Relaxed structures: Fd-3m MgCu2(111) on P4/mmm TiAlN2(110) [rock salt (100)]

5 cells of MgCu2(111) on 6 of TiAlN2(110), with [1-21] along [001]; the film is strained by +1.1% and −1.0% in the plane and +0.1% along its normal. The learned potential PET-MAD placed the film on the substrate, for up to three pairs of terminations. DFT then relaxed up to 6 Å on each side of the interface, with the rest of the substrate held and the rest of the film rigid, and the same atoms of each slab alone.

The interface (36 Al, 60 Cu, 30 Mg, 72 N and 36 Ti atoms), relaxed in r2SCAN+rVV10:
234
Lattice="0 8.4131 0 -12.4028 -4.2066 0 0 0 36" pbc="T T F"
N -10.337 -2.106 6.504
N -10.337 2.101 6.504
N -6.203 2.101 6.504
N -2.069 2.101 6.504
N -6.203 6.307 6.504
N -2.069 6.307 6.504
Ti -8.27 -2.103 6.718
Al -10.335 0.001 6.721
N -8.271 -0.001 6.698
Al -6.201 0.001 6.721
N -4.136 -0.001 6.698
Al -2.067 0.001 6.721
N -0.002 -0.001 6.698
Ti -8.27 2.103 6.718
Ti -4.135 2.103 6.718
Ti -0.001 2.103 6.718
Al -10.335 4.208 6.721
N -8.271 4.206 6.698
Al -6.201 4.208 6.721
N -4.136 4.206 6.698
Al -2.067 4.208 6.721
N -0.002 4.206 6.698
Ti -4.135 6.31 6.718
Ti -0.001 6.31 6.718
Ti -10.338 -2.105 8.727
N -8.271 -2.105 8.682
N -10.337 0 8.729
Al -8.268 0 8.711
N -6.203 0 8.729
Al -4.134 0 8.711
N -2.069 0 8.729
Al 0 0 8.711
Ti -10.338 2.101 8.727
N -8.271 2.102 8.682
Ti -6.204 2.101 8.727
N -4.137 2.102 8.682
Ti -2.069 2.101 8.727
N -0.002 2.102 8.682
N -10.337 4.206 8.729
Al -8.268 4.207 8.711
N -6.203 4.206 8.729
Al -4.134 4.207 8.711
N -2.069 4.206 8.729
Al 0 4.207 8.711
Ti -6.204 6.308 8.727
N -4.137 6.308 8.682
Ti -2.069 6.308 8.727
N -0.002 6.308 8.682
Ti -8.27 -2.104 10.748
Ti -8.27 2.102 10.748
Ti -4.135 2.102 10.748
Ti -0.001 2.102 10.748
Ti -4.135 6.309 10.748
Ti -0.001 6.309 10.748
N -10.337 -2.104 10.771
N -6.203 -2.104 10.771
Al -10.335 0.001 10.77
N -8.269 0.001 10.759
Al -6.201 0.001 10.77
N -4.135 0.001 10.759
Al -2.066 0.001 10.77
N -0.001 0.001 10.759
N -10.337 2.102 10.771
N -6.203 2.103 10.771
N -2.069 2.102 10.771
Al -10.335 4.207 10.77
N -8.269 4.207 10.759
Al -6.201 4.207 10.77
N -4.135 4.207 10.759
Al -2.066 4.207 10.77
N -0.001 4.207 10.759
N -2.069 6.309 10.771
Al -12.399 -4.205 12.834
N -12.4 -2.106 12.812
Ti -10.338 -2.099 12.847
N -8.269 -2.103 12.828
Al -12.396 -0.001 12.83
N -10.331 0 12.812
Al -8.269 0.001 12.847
N -6.206 0.001 12.818
Al -4.138 0.001 12.833
N -2.067 0.001 12.807
N -12.4 2.105 12.81
Ti -10.339 2.1 12.846
N -8.269 2.103 12.828
Ti -6.199 2.107 12.848
N -4.138 2.101 12.812
Ti -2.068 2.106 12.838
N -10.332 4.207 12.819
Al -8.268 4.206 12.847
N -6.207 4.207 12.812
Al -4.141 4.206 12.831
N -2.067 4.206 12.801
Ti -6.201 6.308 12.846
N -4.138 6.311 12.81
Ti -2.068 6.308 12.837
N -4.135 0 14.837
N -0.001 0.001 14.838
N -4.136 4.206 14.827
N 0.001 4.206 14.826
Ti -12.399 -2.096 14.908
N -10.335 -2.089 14.912
Ti -8.267 -2.101 14.931
Al -10.347 0 14.924
N -8.271 0.001 14.869
Al -6.184 0.002 14.907
Al -2.068 0.003 14.868
Ti -12.4 2.097 14.901
N -10.335 2.095 14.909
Ti -8.27 2.103 14.931
N -6.203 2.117 14.911
Ti -4.137 2.108 14.908
N -2.067 2.118 14.871
Al -10.353 4.21 14.906
N -8.266 4.207 14.869
Al -6.191 4.207 14.922
Al -2.067 4.204 14.872
N -6.201 6.302 14.909
Ti -4.137 6.306 14.901
N -2.067 6.3 14.861
N -6.186 0.003 16.831
N -2.067 0 16.785
N -10.35 4.21 16.83
N -2.066 4.21 16.801
N -10.375 0.004 16.878
Ti -2.067 2.095 16.872
N -6.162 4.21 16.877
Ti -2.068 6.31 16.852
Ti -10.351 -2.098 16.975
N -8.261 -2.109 16.988
Ti -10.367 2.101 16.966
N -8.275 2.102 16.989
Ti -6.182 2.108 16.969
N -4.113 2.119 17.027
N -0.022 2.118 17.025
Ti -6.172 6.305 16.968
N -4.101 6.279 17.014
N -0.032 6.285 17.015
Al -8.202 -0.001 17.059
Al -4.092 -0.005 17.095
Al -0.042 -0.003 17.086
Al -8.333 4.204 17.052
Al -4.114 4.205 17.121
Al -0.018 4.204 17.131
Cu -8.254 -2.102 19.02
Cu -8.274 2.104 19.017
Cu -2.06 4.2 18.994
Cu -0.628 2.147 19.093
Cu -3.493 2.154 19.099
Cu -3.461 6.314 19.103
Cu -0.659 6.307 19.098
Cu -9.619 0 19.159
Cu -6.905 4.207 19.154
Cu -4.644 0 19.513
Cu -11.877 4.204 19.506
Cu -10.63 -2.119 19.584
Cu -10.72 2.148 19.556
Cu -5.896 2.084 19.581
Cu -5.8 6.356 19.554
Mg -2.059 0.023 20.315
Mg -12.034 0.025 20.631
Mg -7.146 -0.024 20.601
Mg -9.379 4.189 20.6
Mg -4.493 4.233 20.633
Cu -2.054 5.657 21.031
Cu -9.349 1.365 21.215
Cu -7.162 5.571 21.217
Cu -12.097 -2.72 21.302
Cu -4.422 1.494 21.303
Mg -2.061 2.823 21.6
Mg -9.5 -1.367 21.787
Mg -4.491 -1.366 21.792
Mg -12.038 2.841 21.79
Mg -7.027 2.839 21.785
Cu -0.841 4.949 23.134
Cu -3.285 4.951 23.137
Cu -2.067 7.057 23.14
Cu -10.758 -3.469 23.185
Cu -7.028 -1.362 23.182
Cu -12.003 -1.339 23.231
Cu -10.744 0.747 23.16
Cu -8.252 0.736 23.241
Cu -5.777 0.739 23.18
Cu -3.288 0.741 23.239
Cu -0.849 0.741 23.235
Cu -9.507 2.845 23.178
Cu -4.529 2.868 23.232
Cu -8.279 4.94 23.239
Cu -5.787 4.952 23.167
Mg -9.504 -1.358 24.719
Mg -4.543 -1.358 24.719
Mg -11.985 2.848 24.719
Mg -7.023 2.848 24.719
Mg -2.062 2.848 24.719
Cu -11.985 0.051 25.199
Cu -7.024 0.051 25.199
Cu -2.063 0.051 25.199
Cu -9.504 4.258 25.199
Cu -4.543 4.258 25.199
Mg -11.986 -2.747 25.672
Mg -9.506 1.46 25.672
Mg -4.545 1.46 25.672
Mg -7.025 5.666 25.672
Mg -2.064 5.666 25.672
Cu -9.508 -2.744 27.186
Cu -10.748 -0.646 27.189
Cu -8.268 -0.643 27.184
Cu -5.786 -0.646 27.189
Cu -3.307 -0.643 27.184
Cu -11.989 1.463 27.186
Cu -7.028 1.463 27.186
Cu -2.067 1.463 27.186
Cu -10.748 3.564 27.184
Cu -8.267 3.56 27.189
Cu -5.787 3.564 27.184
Cu -3.306 3.56 27.189
Cu -0.826 3.564 27.184
Cu -4.547 5.67 27.186
Cu -0.825 7.767 27.189
Mg -11.987 -2.749 28.663
Mg -9.507 1.457 28.663
Mg -4.546 1.457 28.663
Mg -7.026 5.664 28.663
Mg -2.065 5.664 28.663
Cu -9.505 -1.332 29.178
Cu -4.544 -1.332 29.178
Cu -11.986 2.874 29.178
Cu -7.024 2.874 29.178
Cu -2.063 2.874 29.178
Mg -11.988 0.075 29.592
Mg -7.027 0.075 29.592
Mg -2.065 0.075 29.592
Mg -9.507 4.281 29.592
Mg -4.546 4.281 29.592

The strained slab of Fd-3m MgCu2(111) alone (60 Cu and 30 Mg atoms), relaxed in r2SCAN+rVV10:
90
Lattice="0 8.4131 0 -12.4028 -4.2066 0 0 0 24" pbc="T T F"
Cu -10.719 -2.086 6.876
Cu -8.281 -2.084 6.872
Cu -9.502 -0.006 6.874
Cu -4.539 -0.006 6.875
Cu -10.761 2.122 6.872
Cu -8.239 2.122 6.872
Cu -5.8 2.122 6.871
Cu -3.277 2.123 6.873
Cu -0.839 2.123 6.871
Cu -11.98 4.201 6.876
Cu -7.02 4.2 6.875
Cu -2.059 4.201 6.874
Cu -5.758 6.329 6.874
Cu -3.32 6.329 6.872
Cu -0.797 6.329 6.874
Mg -11.983 0.011 8.158
Mg -7.02 0.013 8.159
Mg -2.06 0.012 8.157
Mg -9.501 4.219 8.161
Mg -4.541 4.219 8.159
Cu -11.985 -2.779 8.787
Cu -9.501 1.427 8.785
Cu -4.54 1.428 8.786
Cu -7.021 5.634 8.786
Cu -2.059 5.632 8.786
Mg -9.499 -1.376 9.292
Mg -4.538 -1.376 9.293
Mg -11.981 2.829 9.293
Mg -7.02 2.829 9.293
Mg -2.06 2.829 9.293
Cu -11.98 -1.366 10.748
Cu -10.738 -3.474 10.753
Cu -7.02 -1.365 10.75
Cu -10.743 0.732 10.753
Cu -8.258 0.732 10.753
Cu -5.782 0.733 10.753
Cu -3.296 0.732 10.753
Cu -0.822 0.732 10.754
Cu -9.501 2.841 10.751
Cu -4.54 2.841 10.751
Cu -8.263 4.94 10.753
Cu -5.777 4.939 10.752
Cu -3.301 4.94 10.753
Cu -0.815 4.938 10.753
Cu -2.059 7.047 10.751
Mg -9.501 -1.37 12.256
Mg -4.54 -1.37 12.256
Mg -11.982 2.837 12.256
Mg -7.021 2.837 12.256
Mg -2.059 2.837 12.256
Cu -11.982 0.04 12.735
Cu -7.021 0.04 12.735
Cu -2.06 0.04 12.735
Cu -9.502 4.246 12.735
Cu -4.54 4.247 12.735
Mg -11.984 -2.758 13.209
Mg -9.503 1.448 13.209
Mg -4.542 1.448 13.209
Mg -7.022 5.655 13.209
Mg -2.061 5.655 13.209
Cu -9.505 -2.755 14.722
Cu -10.745 -0.658 14.726
Cu -8.265 -0.654 14.721
Cu -5.784 -0.658 14.726
Cu -3.304 -0.654 14.721
Cu -11.986 1.451 14.722
Cu -7.025 1.452 14.722
Cu -2.064 1.452 14.722
Cu -8.264 3.549 14.726
Cu -3.303 3.549 14.726
Cu -10.745 3.552 14.721
Cu -5.784 3.552 14.721
Cu -0.823 3.552 14.721
Cu -4.544 5.658 14.722
Cu -0.822 7.755 14.726
Mg -11.984 -2.761 16.199
Mg -9.504 1.446 16.199
Mg -4.543 1.446 16.199
Mg -7.023 5.652 16.199
Mg -2.062 5.652 16.199
Cu -9.502 -1.344 16.714
Cu -4.541 -1.344 16.714
Cu -11.983 2.863 16.714
Cu -7.021 2.863 16.714
Cu -2.06 2.863 16.714
Mg -11.985 0.063 17.129
Mg -7.024 0.063 17.129
Mg -2.063 0.063 17.129
Mg -9.504 4.27 17.129
Mg -4.543 4.27 17.129

The interface (36 Al, 60 Cu, 30 Mg, 72 N and 36 Ti atoms), relaxed in r2SCAN+rVV10:
234
Lattice="0 8.4131 0 -12.4028 -4.2066 0 0 0 35.84" pbc="T T F"
N -10.337 -2.106 6.509
N -10.337 2.101 6.509
N -6.203 2.101 6.509
N -2.069 2.101 6.509
N -6.203 6.307 6.509
N -2.069 6.307 6.509
Ti -8.27 -2.103 6.723
Al -10.335 0.001 6.726
N -8.271 -0.001 6.703
Al -6.201 0.001 6.726
N -4.136 -0.001 6.703
Al -2.067 0.001 6.726
N -0.002 -0.001 6.703
Ti -8.27 2.103 6.723
Ti -4.135 2.103 6.723
Ti -0.001 2.103 6.723
Al -10.335 4.208 6.726
N -8.271 4.206 6.703
Al -6.201 4.208 6.726
N -4.136 4.206 6.703
Al -2.067 4.208 6.726
N -0.002 4.206 6.703
Ti -4.135 6.31 6.723
Ti -0.001 6.31 6.723
Ti -10.338 -2.105 8.732
N -8.271 -2.105 8.687
N -10.337 0 8.734
Al -8.268 0 8.715
N -6.203 0 8.734
Al -4.134 0 8.715
N -2.069 0 8.734
Al 0 0 8.715
Ti -10.338 2.101 8.732
N -8.271 2.102 8.687
Ti -6.204 2.101 8.732
N -4.137 2.102 8.687
Ti -2.069 2.101 8.732
N -0.002 2.102 8.687
N -10.337 4.206 8.734
Al -8.268 4.207 8.715
N -6.203 4.206 8.734
Al -4.134 4.207 8.715
N -2.069 4.206 8.734
Al 0 4.207 8.715
Ti -6.204 6.308 8.732
N -4.137 6.308 8.687
Ti -2.069 6.308 8.732
N -0.002 6.308 8.687
N -10.337 -2.104 10.775
Ti -8.27 -2.104 10.753
N -6.203 -2.104 10.775
Al -10.335 0.001 10.775
N -8.269 0.001 10.764
Al -6.201 0.001 10.775
N -4.135 0.001 10.764
Al -2.066 0.001 10.775
N -0.001 0.001 10.764
N -10.337 2.102 10.775
Ti -8.27 2.102 10.753
N -6.203 2.103 10.775
Ti -4.135 2.102 10.753
N -2.069 2.102 10.775
Ti -0.001 2.102 10.753
Al -10.335 4.207 10.775
N -8.269 4.207 10.764
Al -6.201 4.207 10.775
N -4.135 4.207 10.764
Al -2.066 4.207 10.775
N -0.001 4.207 10.764
Ti -4.135 6.309 10.753
N -2.069 6.309 10.775
Ti -0.001 6.309 10.753
N -8.269 -2.109 12.803
N -10.336 0.003 12.812
Al -8.256 0.016 12.831
N -6.2 0.006 12.802
Al -4.135 0.019 12.833
N -2.071 0.006 12.801
Al -0.014 0.016 12.831
N -8.265 2.114 12.823
N -4.135 2.117 12.839
N -0.006 2.113 12.824
N -10.338 4.21 12.811
Al -8.265 4.201 12.846
N -6.202 4.205 12.823
N -2.069 4.205 12.823
Al -0.005 4.201 12.846
N -4.135 6.298 12.806
N -0.002 6.305 12.803
Ti -10.336 -2.101 12.852
Ti -6.202 -2.084 12.853
Ti -10.338 2.107 12.851
Ti -6.198 2.086 12.874
Ti -2.074 2.085 12.874
Al -4.135 4.198 12.854
Ti -2.069 6.331 12.853
N -8.259 0.013 14.816
N -4.135 0.01 14.811
N -0.011 0.013 14.817
N -8.264 4.212 14.845
N -4.135 4.213 14.848
N -0.006 4.212 14.844
N -10.337 -2.095 14.882
Ti -8.267 -2.054 14.891
N -6.201 -2.075 14.877
Al -10.325 0.004 14.884
N -10.336 2.113 14.881
N -6.201 2.084 14.949
N -2.071 2.084 14.95
Al -10.346 4.21 14.888
Al -6.212 4.188 14.877
Al -2.058 4.187 14.875
N -2.07 6.34 14.878
Ti -4.135 6.383 14.887
Ti -0.005 6.363 14.89
Al -6.198 0.014 14.986
Al -2.074 0.015 14.99
Ti -8.269 2.08 14.951
Ti -4.136 2.056 14.992
Ti -0.002 2.076 14.952
N -10.345 0.013 16.814
N -10.329 4.221 16.82
N -6.22 4.228 16.835
N -2.048 4.228 16.832
Ti -10.289 -2.118 16.881
Ti -10.386 2.085 16.88
Al -4.135 4.273 16.874
Al -0.011 4.258 16.946
Ti -6.22 6.257 16.856
Ti -2.053 6.255 16.857
N -8.264 -2.115 16.985
N -6.199 -0.022 16.961
N -2.071 -0.022 16.965
Ti -6.215 2.096 17.001
Ti -2.057 2.096 17.005
Al -8.258 4.261 16.966
N -4.135 6.242 16.999
N -0.005 6.292 16.989
N -12.374 -2.027 17.077
N -8.299 2.174 17.075
N -4.136 2.3 17.111
Al -8.355 0.011 17.303
Al -12.319 4.215 17.311
Al -4.141 -0.224 17.516
Mg -11.769 -1.45 19.279
Mg -4.14 2.697 19.254
Mg -8.922 2.764 19.281
Mg -6.581 -0.928 19.385
Cu -6.629 4.347 19.399
Cu -1.665 4.348 19.404
Mg -1.702 7.496 19.381
Cu -9.055 0.105 19.671
Cu -11.624 4.311 19.673
Cu -4.142 0.142 19.848
Mg -4.137 5.785 19.943
Mg -9.056 -2.658 20.035
Mg -11.621 1.548 20.037
Mg -6.556 1.668 20.416
Mg -1.725 1.673 20.422
Cu -6.606 5.828 21.532
Cu -1.672 5.83 21.531
Cu -10.363 -0.508 21.635
Cu -10.32 3.696 21.637
Cu -7.841 3.729 21.587
Cu -0.435 3.734 21.585
Cu -5.358 3.763 21.572
Cu -2.921 3.765 21.573
Cu -11.574 -2.619 21.686
Cu -7.889 -0.512 21.717
Cu -9.109 1.587 21.686
Cu -0.393 7.904 21.716
Cu -5.395 -0.471 21.788
Cu -2.887 -0.471 21.787
Cu -4.142 1.622 21.78
Mg -9.101 -2.598 23.094
Mg -11.581 1.607 23.1
Mg -4.141 5.839 23.069
Mg -6.629 1.623 23.251
Mg -1.65 1.623 23.251
Cu -11.601 -1.168 23.635
Cu -9.081 3.039 23.635
Cu -4.138 3.096 23.638
Cu -6.641 -1.236 23.668
Cu -1.639 7.175 23.666
Mg -9.115 0.218 24.14
Mg -11.556 4.425 24.139
Mg -6.61 4.45 24.091
Mg -1.657 4.45 24.091
Mg -4.134 0.224 24.181
Cu -10.339 -1.87 25.643
Cu -7.852 -1.869 25.645
Cu -11.575 0.23 25.645
Cu -6.614 0.23 25.645
Cu -1.653 0.23 25.645
Cu -10.333 2.338 25.645
Cu -7.858 2.336 25.643
Cu -5.371 2.338 25.645
Cu -2.897 2.336 25.643
Cu -0.41 2.338 25.645
Cu -9.095 4.436 25.645
Cu -4.134 4.436 25.645
Cu -5.378 6.543 25.643
Cu -2.891 6.544 25.645
Cu -0.416 6.543 25.643
Mg -9.097 0.235 27.112
Mg -4.135 0.235 27.112
Mg -11.577 4.441 27.112
Mg -6.616 4.441 27.112
Mg -1.655 4.441 27.112
Cu -9.097 -2.563 27.613
Cu -11.578 1.643 27.613
Cu -6.617 1.643 27.613
Cu -1.656 1.643 27.613
Cu -4.136 5.85 27.613
Mg -11.579 -1.154 28.235
Mg -6.617 -1.154 28.235
Mg -9.098 3.053 28.235
Mg -4.137 3.053 28.235
Mg -1.656 7.26 28.235
Cu -10.359 -3.262 29.525
Cu -9.099 -1.131 29.526
Cu -4.138 -1.131 29.526
Cu -10.319 0.944 29.526
Cu -7.879 0.945 29.525
Cu -5.358 0.944 29.526
Cu -2.918 0.945 29.525
Cu -0.396 0.944 29.526
Cu -11.58 3.076 29.526
Cu -6.618 3.076 29.526
Cu -1.657 3.076 29.526
Cu -7.838 5.151 29.526
Cu -5.398 5.151 29.525
Cu -2.877 5.151 29.526
Cu -0.437 5.151 29.525

The strained slab of Fd-3m MgCu2(111) alone (60 Cu and 30 Mg atoms), relaxed in r2SCAN+rVV10:
90
Lattice="0 8.4131 0 -12.4028 -4.2066 0 0 0 24" pbc="T T F"
Mg -11.585 -1.193 6.829
Mg -6.624 -1.193 6.829
Mg -9.105 3.013 6.829
Mg -4.143 3.014 6.829
Mg -1.663 7.22 6.829
Cu -9.098 0.22 7.266
Cu -4.136 0.22 7.266
Cu -11.578 4.426 7.266
Cu -6.616 4.426 7.266
Cu -1.657 4.426 7.266
Mg -9.102 -2.579 7.791
Mg -11.583 1.628 7.791
Mg -6.622 1.628 7.791
Mg -1.661 1.628 7.791
Mg -4.141 5.834 7.792
Cu -11.584 -2.578 9.271
Cu -10.345 -0.474 9.261
Cu -7.864 -0.476 9.261
Cu -5.384 -0.474 9.261
Cu -2.903 -0.476 9.261
Cu -9.103 1.629 9.27
Cu -4.142 1.629 9.271
Cu -10.345 3.731 9.261
Cu -7.865 3.732 9.261
Cu -5.384 3.731 9.261
Cu -2.903 3.732 9.261
Cu -0.422 3.731 9.261
Cu -6.623 5.835 9.271
Cu -1.661 5.835 9.271
Cu -0.423 7.939 9.261
Mg -9.105 -2.573 10.767
Mg -11.586 1.633 10.767
Mg -6.625 1.633 10.767
Mg -1.664 1.633 10.767
Mg -4.144 5.84 10.767
Cu -11.587 -1.162 11.253
Cu -6.626 -1.162 11.253
Cu -9.106 3.044 11.253
Cu -4.145 3.044 11.253
Cu -1.665 7.251 11.253
Mg -9.101 0.242 11.74
Mg -4.14 0.242 11.74
Mg -11.581 4.449 11.74
Mg -6.62 4.449 11.74
Mg -1.659 4.449 11.74
Cu -10.346 -1.855 13.249
Cu -7.865 2.351 13.249
Cu -2.904 2.351 13.249
Cu -5.385 6.558 13.249
Cu -0.423 6.558 13.249
Cu -7.859 -1.854 13.25
Cu -11.582 0.245 13.251
Cu -6.621 0.245 13.251
Cu -1.66 0.245 13.251
Cu -10.339 2.353 13.25
Cu -5.378 2.353 13.25
Cu -0.417 2.353 13.25
Cu -9.102 4.451 13.251
Cu -4.141 4.451 13.251
Cu -2.898 6.559 13.25
Mg -9.103 0.25 14.718
Mg -4.142 0.25 14.718
Mg -11.584 4.456 14.718
Mg -6.623 4.456 14.718
Mg -1.662 4.456 14.718
Cu -9.104 -2.548 15.219
Cu -11.585 1.658 15.219
Cu -6.624 1.658 15.219
Cu -1.663 1.658 15.219
Cu -4.143 5.865 15.219
Mg -11.585 -1.139 15.841
Mg -6.624 -1.139 15.841
Mg -9.105 3.068 15.841
Mg -4.144 3.068 15.841
Mg -1.663 7.274 15.841
Cu -10.366 -3.247 17.13
Cu -9.106 -1.116 17.132
Cu -4.145 -1.116 17.132
Cu -10.325 0.959 17.131
Cu -7.886 0.96 17.13
Cu -5.364 0.959 17.131
Cu -2.924 0.959 17.13
Cu -0.403 0.959 17.131
Cu -11.586 3.09 17.132
Cu -6.625 3.091 17.132
Cu -1.664 3.09 17.132
Cu -7.845 5.165 17.131
Cu -5.405 5.166 17.13
Cu -2.884 5.165 17.131
Cu -0.444 5.166 17.13

The interface (36 Al, 60 Cu, 30 Mg, 72 N and 36 Ti atoms), relaxed in r2SCAN+rVV10:
234
Lattice="0 8.4131 0 -12.4028 -4.2066 0 0 0 38.4" pbc="T T F"
N -10.337 -2.106 7.444
N -10.337 2.101 7.444
N -6.203 2.101 7.444
N -2.069 2.101 7.444
N -6.203 6.307 7.444
N -2.069 6.307 7.444
N -8.271 -0.001 7.638
N -4.136 -0.001 7.638
N -0.002 -0.001 7.638
N -8.271 4.206 7.638
N -4.136 4.206 7.638
N -0.002 4.206 7.638
Ti -8.27 -2.103 7.658
Al -10.335 0.001 7.661
Al -6.201 0.001 7.661
Al -2.067 0.001 7.661
Ti -8.27 2.103 7.658
Ti -4.135 2.103 7.658
Ti -0.001 2.103 7.658
Al -10.335 4.208 7.661
Al -6.201 4.208 7.661
Al -2.067 4.208 7.661
Ti -4.135 6.31 7.658
Ti -0.001 6.31 7.658
N -8.271 -2.105 9.622
N -8.271 2.102 9.622
N -4.137 2.102 9.622
N -0.002 2.102 9.622
N -4.137 6.308 9.622
N -0.002 6.308 9.622
Ti -10.338 -2.105 9.666
N -10.337 0 9.668
Al -8.268 0 9.65
N -6.203 0 9.668
Al -4.134 0 9.65
N -2.069 0 9.668
Al 0 0 9.65
Ti -10.338 2.101 9.666
Ti -6.204 2.101 9.666
Ti -2.069 2.101 9.666
N -10.337 4.206 9.668
Al -8.268 4.207 9.65
N -6.203 4.206 9.668
Al -4.134 4.207 9.65
N -2.069 4.206 9.668
Al 0 4.207 9.65
Ti -6.204 6.308 9.666
Ti -2.069 6.308 9.666
N -10.337 -2.104 11.71
Ti -8.27 -2.104 11.688
N -6.203 -2.104 11.71
Al -10.335 0.001 11.71
N -8.269 0.001 11.698
Al -6.201 0.001 11.71
N -4.135 0.001 11.698
Al -2.066 0.001 11.71
N -0.001 0.001 11.698
N -10.337 2.102 11.71
Ti -8.27 2.102 11.688
N -6.203 2.103 11.71
Ti -4.135 2.102 11.688
N -2.069 2.102 11.71
Ti -0.001 2.102 11.688
Al -10.335 4.207 11.71
N -8.269 4.207 11.698
Al -6.201 4.207 11.71
N -4.135 4.207 11.698
Al -2.066 4.207 11.71
N -0.001 4.207 11.698
Ti -4.135 6.309 11.688
N -2.069 6.309 11.71
Ti -0.001 6.309 11.688
Al -12.379 -4.196 13.749
N -10.34 -0.009 13.734
N -6.202 0 13.739
N -2.076 0.001 13.741
N -12.396 2.085 13.744
N -4.134 2.107 13.745
N -2.066 4.203 13.746
N -4.139 6.313 13.747
N -12.396 -2.093 13.761
Ti -10.329 -2.093 13.815
N -8.273 -2.128 13.771
Ti -6.212 -2.085 13.798
Al -12.376 -0.018 13.791
Al -8.289 -0.015 13.761
Al -4.148 0 13.778
Ti -10.332 2.081 13.805
N -8.272 2.117 13.752
Ti -6.208 2.091 13.787
Ti -2.066 2.095 13.788
N -10.328 4.204 13.756
Al -8.286 4.207 13.797
N -6.2 4.211 13.756
Al -4.137 4.212 13.769
Ti -2.062 6.315 13.777
N -8.285 -0.013 15.707
N -12.389 4.2 15.692
N -6.209 -2.072 15.846
N -4.147 0.008 15.789
Al -2.012 0.01 15.813
Ti -12.382 2.133 15.826
N -6.204 2.098 15.796
Ti -4.127 2.099 15.824
N -2.054 2.089 15.834
N -8.278 4.191 15.8
Al -6.21 4.238 15.794
N -4.121 4.216 15.775
Al -2.051 4.188 15.79
N -0.001 4.197 15.803
Ti -4.125 6.333 15.832
N -2.057 6.318 15.79
Ti -12.39 -2.157 15.908
N -10.336 -2.083 15.897
Ti -8.28 -2.061 15.929
Al -6.286 0.004 15.891
N -10.331 2.048 15.866
Ti -8.28 2.027 15.856
Al -10.366 4.204 15.866
Al -10.305 -0.027 15.976
Ti -6.17 2.247 17.746
N -6.12 4.234 17.739
N -2.063 4.206 17.703
N -6.146 0.046 17.841
Al -4.151 0.014 17.849
N -2.12 -0.011 17.761
N -10.347 4.15 17.804
Ti -2 6.379 17.766
Ti -6.188 -2.088 17.851
N -10.542 -0.012 17.949
Ti -2.078 2.011 17.869
Ti -10.306 2.07 17.876
Al -8.303 4.141 17.877
Al -4.102 4.249 17.888
Al -0.081 4.254 17.902
N -8.24 -2.339 18.032
Ti -10.292 -2.124 17.957
N -0.017 1.995 17.999
N -4.138 2.122 17.973
N -8.217 2.175 18.013
N -4.104 6.339 17.967
N 0 6.352 17.953
Al -12.307 4.109 18.398
Al -7.596 0.605 19.112
Cu -2.1 4.191 19.705
Mg -4.527 2.134 20.048
Mg -3.564 6.423 19.994
Mg -7.903 -2.211 20.08
Mg -0.086 2.107 20.078
Mg -10.641 0.139 20.156
Cu -0.32 6.225 20.154
Cu -1.329 -0.087 20.929
Cu -11.282 4.047 20.911
Cu -6.077 0.055 21.116
Cu -6.302 4.165 21.137
Cu -7.371 2.067 21.169
Cu -10.126 -2.221 21.304
Cu -2.326 2.187 21.315
Cu -8.834 4.093 21.281
Cu -8.482 -0.088 21.355
Cu -3.672 0.1 21.42
Cu -3.862 4.24 21.397
Cu -0.658 4.235 21.522
Cu -5.385 6.252 21.52
Mg -10.004 2.012 22.522
Mg -2.417 6.259 22.666
Mg -7.6 -2.162 22.918
Mg -0.02 2.034 22.914
Mg -4.989 2.119 22.855
Cu -0.035 7.604 23.058
Cu -10 -0.688 23.17
Cu -7.481 3.45 23.204
Cu -5.033 -0.648 23.291
Cu -2.406 3.569 23.268
Mg -10.015 4.795 23.723
Mg -7.498 0.708 23.754
Mg -2.495 0.681 23.751
Mg -4.985 4.927 23.795
Mg -12.389 0.683 23.901
Cu -11.186 -1.438 25.245
Cu -9.968 0.696 25.22
Cu -0.039 0.657 25.228
Cu -11.204 2.783 25.191
Cu -8.732 2.792 25.229
Cu -6.248 2.798 25.243
Cu -3.753 2.815 25.244
Cu -7.508 4.886 25.241
Cu -3.756 7.017 25.247
Cu -1.28 7.003 25.188
Cu -8.748 -1.407 25.25
Cu -6.255 -1.413 25.263
Cu -4.995 0.705 25.28
Cu -1.286 2.773 25.285
Cu -2.515 4.915 25.268
Mg -7.484 0.7 26.737
Mg -2.523 0.7 26.737
Mg -9.965 4.907 26.737
Mg -5.003 4.907 26.737
Mg -0.042 4.907 26.737
Cu -7.485 -2.095 27.252
Cu -9.965 2.112 27.252
Cu -5.004 2.112 27.252
Cu -0.043 2.112 27.252
Cu -2.524 6.318 27.252
Mg -9.965 -0.689 27.703
Mg -5.004 -0.689 27.703
Mg -7.484 3.518 27.703
Mg -2.523 3.518 27.703
Mg -0.043 7.724 27.703
Cu -11.207 -2.787 29.231
Cu -8.725 -2.787 29.229
Cu -7.486 -0.686 29.231
Cu -2.525 -0.686 29.231
Cu -11.206 1.419 29.229
Cu -8.727 1.419 29.231
Cu -6.245 1.419 29.229
Cu -3.765 1.419 29.231
Cu -1.284 1.419 29.229
Cu -9.967 3.52 29.231
Cu -5.006 3.52 29.231
Cu -0.044 3.52 29.231
Cu -6.246 5.626 29.231
Cu -3.764 5.626 29.229
Cu -1.285 5.626 29.231
Mg -9.966 -0.672 30.67
Mg -5.005 -0.672 30.67
Mg -7.486 3.535 30.67
Mg -2.525 3.535 30.67
Mg -0.044 7.741 30.67
Cu -7.486 0.728 31.155
Cu -2.525 0.728 31.155
Cu -9.966 4.934 31.155
Cu -5.005 4.934 31.155
Cu -0.044 4.934 31.155
